Relaxed structures from a DFT study of Ni on Ga's site in GaAl7N8 (Cm)

They can include metastable forms and reference structures, such as a clean host or a free molecule. Learned potentials proposed many of the starting structures, and made any amorphous part.

A periodic cell (Al56Ga7N64Ni, charge +1, atomic moments summing to 1.7 μB), relaxed in r2SCAN:
128
Lattice="-10.0192 -6.2314 0.0014 10.0192 -6.2314 -0.0014 -0.0004 -6.2314 10.7936" pbc="T T T"
N -1.898 -9.339 0
N 3.05 -9.349 0.003
N -6.914 -6.232 0.003
Al -4.997 -6.231 0.001
N 3.116 -6.232 0.004
Al 5.018 -6.231 -0.001
N 8.155 -6.231 0.002
N -1.898 -3.124 -0.001
N 3.05 -3.115 0.003
Al -2.464 -10.873 0.923
N 0.583 -10.885 0.914
Al 2.521 -10.916 0.904
Al -7.499 -7.78 0.906
N -4.397 -7.758 0.924
Al -2.502 -7.786 0.911
N 0.617 -7.823 0.922
Al 2.509 -7.784 0.91
Al 7.556 -7.822 0.922
N 5.659 -7.745 0.914
N -4.398 -4.704 0.924
Al -2.502 -4.677 0.91
Al 2.508 -4.68 0.909
N 5.659 -4.717 0.914
N 0.617 -4.639 0.923
N 0.585 -1.578 0.914
Al -0.001 -14.015 2.724
Al -4.993 -10.91 2.704
N -1.893 -10.899 2.71
Al -0.002 -10.91 2.724
N 3.103 -10.911 2.696
N -6.917 -7.784 2.697
Al -5.008 -7.788 2.702
N -1.897 -7.793 2.702
Al 0.002 -7.79 2.701
N 3.125 -7.785 2.695
Al 5.026 -7.784 2.703
N 8.126 -7.796 2.709
Al -5.008 -4.675 2.702
N -1.898 -4.671 2.702
Al 0.002 -4.673 2.701
N 3.125 -4.679 2.695
Al -2.486 -12.463 3.607
N 0.593 -12.463 3.606
Al 2.497 -12.463 3.599
Al -7.491 -9.352 3.597
Al 7.505 -9.354 3.597
N -4.418 -9.346 3.597
Al -2.515 -9.341 3.599
N 0.631 -9.347 3.556
Al 2.528 -9.344 3.595
N 5.601 -9.348 3.596
N -4.39 -6.231 3.561
Al -2.491 -6.231 3.597
N 0.597 -6.231 3.595
Al 2.503 -6.232 3.59
N 5.643 -6.231 3.563
N 0.631 -3.116 3.556
Ga -0.003 -15.574 5.397
N -1.903 -12.463 5.403
Al 0.004 -12.462 5.409
N 3.054 -12.463 5.395
Ga 5.006 -12.462 5.397
Ga -0.003 -9.351 5.396
N -6.913 -9.349 5.4
Al -5.007 -9.347 5.401
N -1.956 -9.347 5.395
N 3.106 -9.346 5.398
Al 5.013 -9.346 5.399
N 8.063 -9.347 5.394
N -1.902 -6.231 5.398
Al 0.005 -6.231 5.396
N 3.052 -6.232 5.393
Ga 5.005 -6.231 5.397
Al -2.503 -14.017 6.305
N 0.619 -13.988 6.323
Al 2.514 -14.023 6.304
Al -7.511 -10.903 6.301
N -4.398 -10.872 6.323
Al -2.503 -10.908 6.305
N 0.62 -10.936 6.323
Al 2.514 -10.902 6.304
N 5.627 -10.872 6.321
Al 7.517 -10.907 6.295
N -4.393 -7.82 6.322
Al -2.502 -7.787 6.296
N 0.614 -7.756 6.322
Al 2.508 -7.791 6.299
N 5.621 -7.821 6.321
N 0.614 -4.707 6.322
Al -0.003 -17.113 8.093
Al -5.01 -14.019 8.098
N -1.899 -14.016 8.098
Al 0.001 -14.012 8.096
N 3.123 -14.021 8.101
N -6.919 -10.905 8.103
Al -5.01 -10.906 8.098
N -1.899 -10.91 8.098
Al 0.001 -10.913 8.096
N 3.123 -10.906 8.101
Al 5.024 -10.902 8.099
N 8.124 -10.901 8.094
Al -4.995 -7.792 8.1
N -1.895 -7.794 8.095
Al -0.003 -7.812 8.093
N 3.1 -7.79 8.101
Al -2.493 -15.57 8.992
N 0.597 -15.571 8.992
Al 2.502 -15.572 8.989
Al -7.488 -12.463 9.002
N -4.421 -12.463 8.995
Al -2.513 -12.463 8.99
N 0.63 -12.463 8.958
Al 2.525 -12.463 8.995
N 5.638 -12.463 9.007
Al 7.542 -12.463 8.958
N -4.387 -9.351 8.96
Al -2.492 -9.356 8.992
N 0.598 -9.354 8.992
Al 2.502 -9.354 8.988
N 5.632 -9.343 8.959
N 0.594 -6.232 8.969
Ga -5.004 -15.579 10.793
Al -0.001 -15.561 10.779
Ni -9.981 -12.462 10.792
N -1.959 -12.463 10.792
Ga -0.005 -12.463 10.79
Al 0 -9.364 10.779
Ga -5.004 -9.346 10.793

A periodic cell (Al56Ga7N64Ni, charge -2, atomic moments summing to 1 μB), relaxed in r2SCAN:
128
Lattice="-10.0192 -6.2314 0.0014 10.0192 -6.2314 -0.0014 -0.0004 -6.2314 10.7936" pbc="T T T"
Ga -5.019 -9.34 0.005
N -1.916 -9.334 0.005
N -6.881 -6.234 0.005
Al -4.998 -6.232 0.007
N -1.953 -6.23 -0.001
Ga 0.007 -6.241 0.001
N 3.128 -6.234 0.007
Al 5.063 -6.233 0.005
N 7.872 -6.243 0.006
Ga -5.009 -3.121 0.002
N -1.902 -3.124 0.004
Al 0.017 -3.077 0.019
Al -2.5 -10.912 0.892
Al 2.491 -10.922 0.901
Al -7.57 -7.77 0.897
N -4.384 -7.753 0.93
Al -2.494 -7.793 0.907
N 0.611 -7.828 0.91
Al 2.505 -7.797 0.897
N 5.608 -7.78 0.942
Al 7.527 -7.789 0.905
N -4.38 -4.71 0.928
Al -2.489 -4.667 0.906
N 0.615 -4.655 0.917
Al 2.508 -4.672 0.9
N 5.603 -4.684 0.94
N 0.674 -10.795 0.99
N 0.628 -1.65 0.963
Al -5.018 -10.9 2.706
N -1.904 -10.9 2.704
Al 0.008 -10.914 2.678
N 3.13 -10.914 2.711
N -6.903 -7.78 2.705
Al -5.014 -7.786 2.699
N -1.893 -7.794 2.705
Al 0.011 -7.802 2.69
N 3.1 -7.788 2.705
Al 5.002 -7.794 2.704
N 8.112 -7.795 2.712
Al -5.002 -4.677 2.702
N -1.894 -4.671 2.706
Al 0.011 -4.662 2.696
N 3.1 -4.676 2.707
Al 0.005 -1.551 2.663
Al -2.492 -12.462 3.588
N 0.589 -12.465 3.611
Al 2.489 -12.463 3.588
Al -2.513 -9.351 3.59
Al 2.511 -9.357 3.592
Al -7.515 -9.338 3.593
N -4.42 -9.343 3.604
N 0.619 -9.35 3.576
N 5.601 -9.349 3.605
Al 7.508 -9.343 3.591
N -4.377 -6.234 3.564
Al -2.481 -6.233 3.598
N 0.582 -6.233 3.602
Al 2.484 -6.232 3.595
N 5.623 -6.231 3.563
N 0.613 -3.113 3.58
N -1.912 -12.461 5.399
Al -0.002 -12.464 5.395
N 3.046 -12.463 5.398
Ga 5 -12.463 5.393
N -6.921 -9.349 5.401
Al -5.015 -9.348 5.4
N -1.966 -9.346 5.396
Ga -0.008 -9.348 5.397
N 3.1 -9.345 5.4
Al 5.005 -9.345 5.398
N 8.052 -9.345 5.395
Ga 10.011 -9.35 5.405
N -1.905 -6.231 5.402
Al 0.006 -6.227 5.415
N 3.041 -6.229 5.4
Ga 4.995 -6.229 5.399
Al -2.502 -14.017 6.306
N 0.61 -13.982 6.324
Al 2.501 -14.026 6.306
Al -7.532 -10.902 6.323
N -4.394 -10.872 6.321
Al -2.501 -10.906 6.306
N 0.61 -10.942 6.323
Al 2.502 -10.9 6.306
N 5.615 -10.87 6.313
Al 7.513 -10.906 6.304
N -4.398 -7.823 6.316
Al -2.501 -7.785 6.312
N 0.606 -7.769 6.316
Al 2.496 -7.791 6.316
N 5.624 -7.819 6.318
N 0.597 -4.695 6.334
Al -5.004 -14.023 8.102
N -1.897 -14.016 8.098
Al 0.008 -14.021 8.106
N 3.112 -14.025 8.094
N -6.886 -10.895 8.1
Al -5.001 -10.901 8.105
N -1.896 -10.907 8.098
Al 0.008 -10.904 8.107
N 3.108 -10.9 8.095
Al 5.008 -10.901 8.097
N 8.102 -10.903 8.083
Al -5.008 -7.791 8.098
N -1.898 -7.781 8.095
Al 0.014 -7.77 8.124
N 3.131 -7.802 8.095
Al -0.004 -17.168 8.167
N 0.694 -6.245 8.855
Al -2.484 -15.585 9.001
N 0.606 -15.563 8.985
Al 2.499 -15.583 8.993
Al -7.509 -12.465 9.008
N -4.402 -12.463 8.994
Al -2.503 -12.462 8.994
N 0.635 -12.462 8.954
Al 2.536 -12.463 9.003
N 5.582 -12.462 8.97
Al 7.509 -12.453 9.009
N 0.595 -9.355 8.993
N -4.372 -9.345 8.955
Al -2.475 -9.335 9.002
Al 2.495 -9.341 8.994
N 5.638 -9.346 8.956
Ni -0.162 -18.489 10.672
Al 0.002 -15.649 10.791
N 3.07 -15.583 10.784
N 3.057 -9.342 10.787

A periodic cell (Al56Ga7N64Ni, atomic moments summing to 2.6 μB), relaxed in r2SCAN:
128
Lattice="-10.0192 -6.2314 0.0014 10.0192 -6.2314 -0.0014 -0.0004 -6.2314 10.7936" pbc="T T T"
N 3.056 -9.35 -0.001
Ga -5.008 -9.346 0.001
N -1.901 -9.344 0.001
N -6.902 -6.232 0.002
Al -4.998 -6.231 0.002
Ga -0.002 -6.231 -0.001
N 3.113 -6.232 0.003
Al 5.024 -6.231 0.001
Ga -5.008 -3.116 0.001
N -1.901 -3.119 0.001
N 3.056 -3.113 -0.001
Al -2.486 -10.901 0.908
N 0.616 -10.878 0.921
Al 2.509 -10.917 0.903
Al -7.51 -7.779 0.904
N -4.393 -7.756 0.925
Al -2.5 -7.793 0.906
N 0.614 -7.825 0.92
Al 2.508 -7.789 0.904
N 5.633 -7.757 0.923
Al 7.533 -7.794 0.906
N -4.393 -4.706 0.924
Al -2.5 -4.67 0.906
Al 2.508 -4.675 0.904
N 5.633 -4.705 0.922
N 0.614 -4.638 0.921
N 0.616 -1.585 0.921
Al -0.002 -14.013 2.698
Al -5.004 -10.907 2.702
N -1.9 -10.9 2.707
Al -0.002 -10.912 2.698
N 3.112 -10.911 2.7
N -6.907 -7.784 2.701
Al -5.007 -7.786 2.702
N -1.896 -7.793 2.701
Al 0.004 -7.794 2.7
N 3.114 -7.787 2.699
Al 5.015 -7.787 2.7
N 8.12 -7.795 2.705
Al -5.007 -4.677 2.701
N -1.897 -4.67 2.701
Al 0.004 -4.669 2.7
N 3.114 -4.677 2.699
Al -2.489 -12.463 3.598
N 0.592 -12.463 3.601
Al 2.495 -12.463 3.593
N 0.625 -9.352 3.557
Al -7.496 -9.346 3.596
N -4.418 -9.346 3.597
Al -2.514 -9.346 3.594
Al 2.523 -9.349 3.594
N 5.601 -9.348 3.596
Al 7.506 -9.349 3.593
N -4.382 -6.231 3.561
Al -2.485 -6.232 3.597
N 0.593 -6.231 3.595
Al 2.498 -6.232 3.591
N 5.635 -6.231 3.561
N 0.626 -3.111 3.558
N -1.903 -12.463 5.401
Al 0.005 -12.462 5.4
N 3.054 -12.463 5.395
N -6.914 -9.348 5.4
Al -5.006 -9.347 5.398
N -1.957 -9.348 5.395
Ga -0.003 -9.347 5.396
N 3.105 -9.347 5.399
Al 5.013 -9.346 5.396
N 8.063 -9.347 5.394
Ga 10.016 -9.346 5.394
Ga -5.012 -6.231 5.396
N -1.902 -6.232 5.4
Al 0.005 -6.231 5.399
N 3.051 -6.232 5.394
Ga 5.005 -6.231 5.396
Al -2.504 -14.018 6.304
N 0.614 -13.988 6.322
Al 2.508 -14.023 6.303
Al -7.514 -10.903 6.306
N -4.398 -10.872 6.321
Al -2.504 -10.908 6.304
N 0.614 -10.936 6.321
Al 2.508 -10.902 6.303
N 5.622 -10.872 6.319
Al 7.516 -10.908 6.3
N -4.397 -7.821 6.319
Al -2.504 -7.787 6.302
N 0.611 -7.756 6.325
Al 2.505 -7.792 6.304
N 5.621 -7.821 6.319
N 0.611 -4.705 6.325
Al -0.004 -17.135 8.108
Al -5.008 -14.022 8.1
N -1.897 -14.017 8.098
Al 0.003 -14.018 8.1
N 3.115 -14.025 8.098
N -6.909 -10.902 8.1
Al -5.008 -10.903 8.1
N -1.897 -10.91 8.097
Al 0.003 -10.908 8.099
N 3.114 -10.902 8.098
Al 5.015 -10.902 8.099
N 8.118 -10.907 8.093
Al -5.004 -7.792 8.099
N -1.901 -7.788 8.095
Al -0.004 -7.791 8.108
N 3.11 -7.793 8.098
Al -2.488 -15.578 8.994
N 0.594 -15.575 8.993
Al 2.498 -15.578 8.991
Al -7.497 -12.463 9.001
N -4.416 -12.463 8.994
Al -2.512 -12.463 8.99
N 0.628 -12.463 8.958
Al 2.524 -12.463 8.994
N 5.607 -12.463 8.992
Al 7.518 -12.463 8.988
N 0.594 -9.35 8.994
N -4.384 -9.348 8.958
Al -2.488 -9.348 8.994
Al 2.498 -9.348 8.991
N 5.635 -9.346 8.957
N 0.626 -6.231 8.957
Al 0.003 -15.586 10.791
N -1.956 -12.463 10.792
N 8.066 -12.463 10.791
Al 0.003 -9.34 10.791
Ni -0.001 -6.232 10.79

A periodic cell (Al56Ga7N64Ni, charge +2, atomic moments summing to 0.9 μB), relaxed in r2SCAN:
128
Lattice="-10.0192 -6.2314 0.0014 10.0192 -6.2314 -0.0014 -0.0004 -6.2314 10.7936" pbc="T T T"
N -1.899 -9.333 0
N 3.05 -9.345 0
Ni -9.977 -6.227 0.022
N -6.895 -6.229 0.008
Al -4.978 -6.23 0.003
N 3.118 -6.231 0.001
Al 5.019 -6.23 0.002
N 8.181 -6.227 0.013
Ga -5.001 -3.112 0
N 3.052 -3.117 -0.001
Al -2.469 -10.86 0.929
N 0.586 -10.897 0.887
Al 2.549 -10.911 0.9
Al -7.462 -7.78 0.896
N -4.396 -7.761 0.927
Al -2.502 -7.781 0.914
N 0.618 -7.82 0.927
Al 2.511 -7.78 0.911
Al 7.549 -7.832 0.925
N 5.66 -7.746 0.915
N -4.395 -4.7 0.926
Al -2.501 -4.679 0.915
Al 2.513 -4.681 0.91
N 5.661 -4.715 0.915
N 0.619 -4.637 0.927
N 0.589 -1.559 0.868
Al -0.014 -14.007 2.734
Al -4.996 -10.909 2.704
N -1.893 -10.897 2.711
Al -0.01 -10.907 2.734
N 3.102 -10.91 2.694
N -6.919 -7.784 2.694
Al -5.004 -7.788 2.706
N -1.898 -7.789 2.703
Al -0.001 -7.783 2.705
N 3.123 -7.784 2.696
Al 5.024 -7.783 2.704
N 8.126 -7.795 2.707
Al -5.004 -4.673 2.705
N -1.898 -4.671 2.703
Al -0.002 -4.676 2.703
N 3.124 -4.677 2.695
N 0.634 -3.112 3.546
Al -2.49 -12.461 3.608
N 0.596 -12.461 3.596
Al 2.502 -12.462 3.599
Al -7.484 -9.352 3.597
Al 7.506 -9.357 3.601
N -4.415 -9.346 3.597
Al -2.512 -9.336 3.603
N 0.633 -9.346 3.552
Al 2.534 -9.341 3.598
N 5.604 -9.346 3.596
N -4.388 -6.231 3.561
Al -2.489 -6.23 3.602
N 0.6 -6.229 3.602
Al 2.508 -6.23 3.594
N 5.643 -6.229 3.561
Ga -0.001 -15.572 5.404
N -1.895 -12.464 5.401
Al 0.009 -12.461 5.406
N 3.058 -12.464 5.393
N -6.911 -9.349 5.401
Al -5.003 -9.347 5.4
N -1.95 -9.35 5.399
Ga 0 -9.35 5.402
N 3.11 -9.347 5.4
Al 5.018 -9.346 5.4
N 8.073 -9.345 5.397
Ga -5.009 -6.231 5.4
N -1.9 -6.232 5.403
Al 0.002 -6.232 5.401
N 3.056 -6.232 5.396
Ga 5.009 -6.232 5.396
Al -2.502 -14.015 6.304
N 0.621 -13.99 6.319
Al 2.517 -14.023 6.303
Al -7.502 -10.905 6.303
N -4.397 -10.872 6.322
Al -2.502 -10.911 6.304
N 0.621 -10.935 6.319
Al 2.517 -10.904 6.303
N 5.63 -10.873 6.322
Al 7.519 -10.908 6.296
N -4.39 -7.821 6.324
Al -2.501 -7.788 6.297
Al 2.518 -7.792 6.302
N 5.624 -7.821 6.321
N 0.619 -7.748 6.34
N 0.619 -4.716 6.341
Al -0.014 -17.096 8.108
Al -5.001 -14.022 8.097
N -1.894 -14.017 8.097
Al 0.004 -14.008 8.094
N 3.125 -14.023 8.1
N -6.918 -10.906 8.106
Al -5.003 -10.907 8.097
N -1.896 -10.912 8.098
Al 0.004 -10.919 8.091
N 3.127 -10.907 8.099
Al 5.026 -10.905 8.098
N 8.126 -10.903 8.101
Al -4.996 -7.791 8.1
N -1.895 -7.795 8.101
Al -0.012 -7.834 8.105
N 3.106 -7.793 8.104
Al -2.493 -15.567 8.992
N 0.598 -15.569 8.997
Al 2.503 -15.57 8.988
Al -7.445 -12.467 9.011
N -4.42 -12.463 8.995
Al -2.513 -12.464 8.987
N 0.63 -12.463 8.96
Al 2.527 -12.464 8.993
N 5.64 -12.464 9.011
Al 7.536 -12.466 8.955
N -4.389 -9.351 8.96
Al -2.495 -9.36 8.991
N 0.601 -9.363 8.992
Al 2.506 -9.36 8.986
N 5.634 -9.346 8.959
N 0.604 -6.248 9.035
Ga -5 -15.581 10.792
Al -0.009 -15.539 10.774
N -1.958 -12.462 10.79
Ga -0.004 -12.461 10.79
N -1.9 -9.358 10.792
Al -0.01 -9.386 10.764

A periodic cell (Al56Ga7N64Ni, charge -2, atomic moments summing to 1 μB), relaxed in r2SCAN:
128
Lattice="-10.0192 -6.2314 0.0014 10.0192 -6.2314 -0.0014 -0.0004 -6.2314 10.7936" pbc="T T T"
Al 0.016 -9.388 0.008
Ga -5.009 -9.345 0.001
N -1.904 -9.338 0
N -6.902 -6.234 0.001
Al -5.013 -6.232 0.003
N 3.126 -6.23 0.004
Al 5.069 -6.232 0.002
Ga -5.014 -3.121 0.002
N -1.916 -3.128 0.004
Al 0.002 -3.056 -0.001
Al -2.477 -10.918 0.895
Al 2.457 -10.917 0.898
Al -7.534 -7.784 0.912
N -4.386 -7.751 0.925
Al -2.493 -7.796 0.902
N 0.612 -7.811 0.912
Al 2.507 -7.792 0.898
N 5.611 -7.78 0.936
Al 7.535 -7.772 0.891
N -4.389 -4.714 0.925
Al -2.497 -4.669 0.904
Al 2.502 -4.669 0.897
N 5.618 -4.685 0.934
N 0.608 -4.643 0.909
N 0.636 -10.806 0.956
N 0.664 -1.693 1.009
Al -0.001 -14.006 2.682
N -1.907 -10.9 2.707
Al 0.005 -10.922 2.653
N 3.122 -10.913 2.703
N -6.886 -7.782 2.712
Al -5 -7.786 2.702
N -1.896 -7.794 2.701
Al 0.01 -7.802 2.693
N 3.102 -7.788 2.705
Al 5.004 -7.793 2.699
N 8.108 -7.796 2.708
Al -5.011 -4.678 2.698
N -1.897 -4.669 2.701
Al 0.009 -4.657 2.691
N 3.102 -4.674 2.704
Al 5.006 -4.67 2.697
Al -2.492 -12.462 3.587
N 0.592 -12.46 3.612
Al 2.49 -12.462 3.586
Al -2.507 -9.353 3.59
N 0.613 -9.353 3.573
Al 2.502 -9.358 3.59
N 5.598 -9.351 3.6
Al -7.514 -9.336 3.594
N -4.415 -9.346 3.602
Al 7.505 -9.343 3.589
N -4.372 -6.23 3.561
Al -2.476 -6.231 3.595
N 0.583 -6.23 3.599
Al 2.485 -6.231 3.593
N 5.623 -6.231 3.562
N 0.614 -3.112 3.581
N -1.91 -12.462 5.399
Al 0.001 -12.458 5.393
N 3.053 -12.461 5.394
N -6.915 -9.347 5.399
Al -5.01 -9.347 5.397
N -1.967 -9.348 5.395
Ga -0.007 -9.343 5.398
N 3.101 -9.344 5.398
Al 5.006 -9.344 5.396
N 8.05 -9.344 5.394
Ga 10.009 -9.342 5.395
Ga -5.013 -6.23 5.392
N -1.907 -6.23 5.398
Al 0.005 -6.231 5.413
N 3.042 -6.23 5.399
Ga 4.996 -6.23 5.396
Al -2.505 -14.016 6.303
N 0.608 -13.979 6.321
Al 2.501 -14.022 6.302
Al -7.528 -10.899 6.315
N -4.396 -10.873 6.32
Al -2.502 -10.906 6.303
N 0.609 -10.939 6.321
Al 2.501 -10.9 6.303
N 5.62 -10.869 6.314
Al 7.518 -10.906 6.305
N -4.398 -7.822 6.314
Al -2.499 -7.786 6.306
N 0.598 -7.768 6.324
Al 2.486 -7.791 6.317
N 5.621 -7.819 6.319
N 0.603 -4.686 6.312
Al -5.008 -14.021 8.102
N -1.899 -14.012 8.095
Al 0.005 -14.016 8.101
N 3.111 -14.026 8.093
Al -10.015 -10.916 8.12
N -6.889 -10.892 8.094
Al -5.006 -10.9 8.101
N -1.898 -10.909 8.097
Al 0.007 -10.9 8.101
N 3.113 -10.896 8.093
Al 5.012 -10.901 8.096
N 8.113 -10.902 8.087
Al -5.007 -7.79 8.097
N -1.913 -7.787 8.089
N 3.126 -7.794 8.097
Al -0.002 -7.753 8.156
N 0.669 -6.205 8.84
Al -2.479 -15.584 8.998
N 0.593 -15.562 8.985
Al 2.491 -15.583 8.991
Al -7.529 -12.455 8.996
N -4.411 -12.461 8.994
Al -2.511 -12.461 8.992
N 0.631 -12.46 8.951
Al 2.534 -12.461 8.998
N 5.586 -12.461 8.968
Al 7.52 -12.462 9.005
N 0.599 -9.358 8.984
N -4.379 -9.346 8.955
Al -2.482 -9.337 9
Al 2.493 -9.339 8.992
N 5.642 -9.344 8.953
Ni -0.1 -6.41 10.746
N 3.062 -15.583 10.784
N -1.958 -12.464 10.79
Ga 0.002 -12.458 10.792
N 7.906 -12.461 10.786
N 3.068 -9.344 10.785

A periodic cell (Al56Ga7N64Ni, charge -2, atomic moments summing to 1 μB), relaxed in r2SCAN:
128
Lattice="-10.0192 -6.2314 0.0014 10.0192 -6.2314 -0.0014 -0.0004 -6.2314 10.7936" pbc="T T T"
Al 0.019 -9.391 0.016
Ga -5.008 -9.348 0.005
N -1.9 -9.344 0.002
N -6.898 -6.234 0.003
Al -5.009 -6.234 0.006
N -1.956 -6.236 0
Ga 0.004 -6.224 0.001
N 3.126 -6.231 0.006
Al 5.058 -6.234 0.003
N 7.921 -6.238 0.004
Ga -5.015 -3.122 0.004
N -1.916 -3.131 0.006
Al -2.473 -10.923 0.899
Al 2.453 -10.919 0.898
Al -7.539 -7.779 0.911
N -4.384 -7.755 0.927
Al -2.491 -7.802 0.904
N 0.614 -7.809 0.914
Al 2.507 -7.793 0.899
N 5.609 -7.778 0.939
Al 7.529 -7.781 0.896
N -4.389 -4.713 0.927
Al -2.497 -4.673 0.906
Al 2.502 -4.671 0.898
N 5.622 -4.693 0.935
N 0.609 -4.637 0.912
N 0.635 -10.809 0.965
N 0.653 -1.673 1.01
Al -0.001 -14.012 2.692
N -1.905 -10.904 2.712
Al 0.007 -10.917 2.661
N 3.117 -10.915 2.705
N -6.894 -7.783 2.713
Al -5.005 -7.788 2.701
N -1.895 -7.795 2.704
Al 0.01 -7.803 2.694
N 3.1 -7.788 2.706
Al 5.002 -7.795 2.703
N 8.11 -7.798 2.711
Al -5.014 -4.679 2.699
N -1.896 -4.671 2.705
Al 0.009 -4.66 2.692
N 3.103 -4.676 2.703
Al 5.007 -4.673 2.698
Al -2.493 -12.465 3.591
N 0.589 -12.461 3.615
Al 2.488 -12.463 3.59
Al -2.512 -9.355 3.589
N 0.612 -9.351 3.579
Al 2.503 -9.357 3.591
N 5.596 -9.353 3.603
Al -7.51 -9.341 3.595
N -4.419 -9.347 3.603
Al 7.503 -9.346 3.591
N -4.378 -6.232 3.563
Al -2.481 -6.233 3.598
N 0.581 -6.232 3.599
Al 2.483 -6.231 3.593
N 5.622 -6.234 3.564
N 0.617 -3.115 3.581
N -1.913 -12.464 5.402
Al -0.003 -12.46 5.398
N 3.046 -12.462 5.399
Ga 5 -12.463 5.392
N -1.969 -9.35 5.393
N -6.919 -9.348 5.4
Al -5.014 -9.349 5.398
Ga -0.009 -9.344 5.404
N 3.096 -9.345 5.4
Al 5.002 -9.346 5.398
N 8.049 -9.347 5.396
Ga 10.007 -9.341 5.396
N -1.907 -6.232 5.402
Al 0.006 -6.234 5.413
N 3.038 -6.233 5.399
Ga 4.992 -6.233 5.398
Al -2.505 -14.018 6.307
N 0.609 -13.981 6.325
Al 2.503 -14.024 6.306
Al -7.527 -10.901 6.313
N -4.396 -10.875 6.319
Al -2.503 -10.908 6.306
N 0.609 -10.942 6.325
Al 2.501 -10.899 6.307
N 5.618 -10.871 6.314
Al 7.515 -10.909 6.308
N -4.403 -7.824 6.313
Al -2.506 -7.79 6.304
N 0.594 -7.768 6.333
Al 2.484 -7.793 6.32
N 5.621 -7.821 6.32
N 0.603 -4.687 6.308
Al 0.006 -17.138 8.113
Al -5.006 -14.025 8.104
N -1.899 -14.018 8.099
Al 0.005 -14.018 8.106
N 3.112 -14.023 8.095
N -6.887 -10.889 8.092
Al -5.003 -10.901 8.101
N -1.899 -10.91 8.099
Al 0.006 -10.905 8.105
N 3.115 -10.902 8.095
Al 5.014 -10.904 8.098
N 8.117 -10.91 8.09
Al -5.006 -7.791 8.098
N -1.917 -7.791 8.083
N 3.127 -7.797 8.098
Al -0.006 -7.759 8.169
N 0.69 -6.197 8.817
Al -2.478 -15.59 9.001
N 0.598 -15.565 8.99
Al 2.497 -15.581 8.993
Al -7.508 -12.453 8.995
N -4.408 -12.463 8.995
Al -2.507 -12.464 8.995
N 0.633 -12.463 8.953
Al 2.533 -12.462 9.002
N 5.588 -12.463 8.974
Al 7.522 -12.47 9.015
N 0.608 -9.366 8.986
N -4.379 -9.348 8.956
Al -2.483 -9.339 9.001
Al 2.5 -9.343 8.994
N 5.644 -9.348 8.955
Ni -0.094 -6.471 10.611
N 3.061 -15.583 10.786
Al 0 -9.28 10.792
N 3.066 -9.344 10.79

A periodic cell (Al28Ga3N32Ni, charge +3), relaxed in HSE06:
64
Lattice="-5.0094 -6.2314 -5.3961 5.0094 -6.2314 5.3961 -5.0098 -6.2314 5.3975" pbc="T T T"
Al -5.047 -7.77 -2.638
N -4.4 -9.337 -1.859
Al -7.526 -9.364 -1.8
Al -2.507 -9.342 -1.816
N -4.422 -6.241 -1.786
Al -2.513 -6.242 -1.804
Al -2.507 -3.139 -1.817
N -6.974 -9.37 0.001
Ga -5.008 -9.35 -0.009
N -1.918 -9.339 -0.008
N -1.958 -6.241 -0.007
Ga -0.02 -6.241 -0.011
N -1.918 -3.143 -0.009
Ni -0.002 -0.01 0.002
N 0.564 -10.995 0.839
N 0.564 -1.487 0.839
Al -7.435 -10.937 0.889
N -4.365 -10.95 0.897
Al -2.489 -10.844 0.936
N 0.602 -7.854 0.92
N -4.41 -7.759 0.949
Al -2.514 -7.78 0.909
Al -2.513 -4.701 0.91
N 0.603 -4.629 0.919
N -6.922 -14.022 2.679
Al -5.003 -14.01 2.685
N -1.906 -14.036 2.707
N -6.922 -10.923 2.68
Al -5.003 -10.935 2.684
N -1.907 -10.908 2.706
Al -5.05 -7.868 2.696
N -1.917 -7.791 2.708
Al -0.002 -7.81 2.699
N -1.917 -4.692 2.709
Al -0.002 -4.672 2.698
Al -0.038 -10.944 2.757
N 0.609 -9.377 3.537
Al 2.506 -6.24 3.513
N -4.422 -15.572 3.584
N -4.4 -12.472 3.56
Al -2.511 -12.472 3.604
N -4.422 -9.374 3.584
Al -2.517 -9.35 3.597
Al -2.413 -6.242 3.621
N 0.619 -6.241 3.589
N -4.437 -6.241 3.714
Al -5.053 -15.539 5.334
Al -5.053 -9.406 5.334
N -1.919 -12.473 5.4
Al -0.016 -12.473 5.417
Ga 0.001 -9.364 5.387
N -1.964 -9.344 5.399
N -1.86 -6.24 5.397
Al 0.041 -6.242 5.381
N 3.205 -6.242 5.394
Al -2.51 -14.033 6.291
N 0.6 -10.955 6.345
Al -2.509 -10.913 6.29
Al 2.521 -7.871 6.333
Al -2.425 -7.776 6.284
N 0.645 -7.765 6.294
N -1.909 -14.037 8.094
N -1.908 -10.907 8.094
Al -0.04 -10.846 8.091
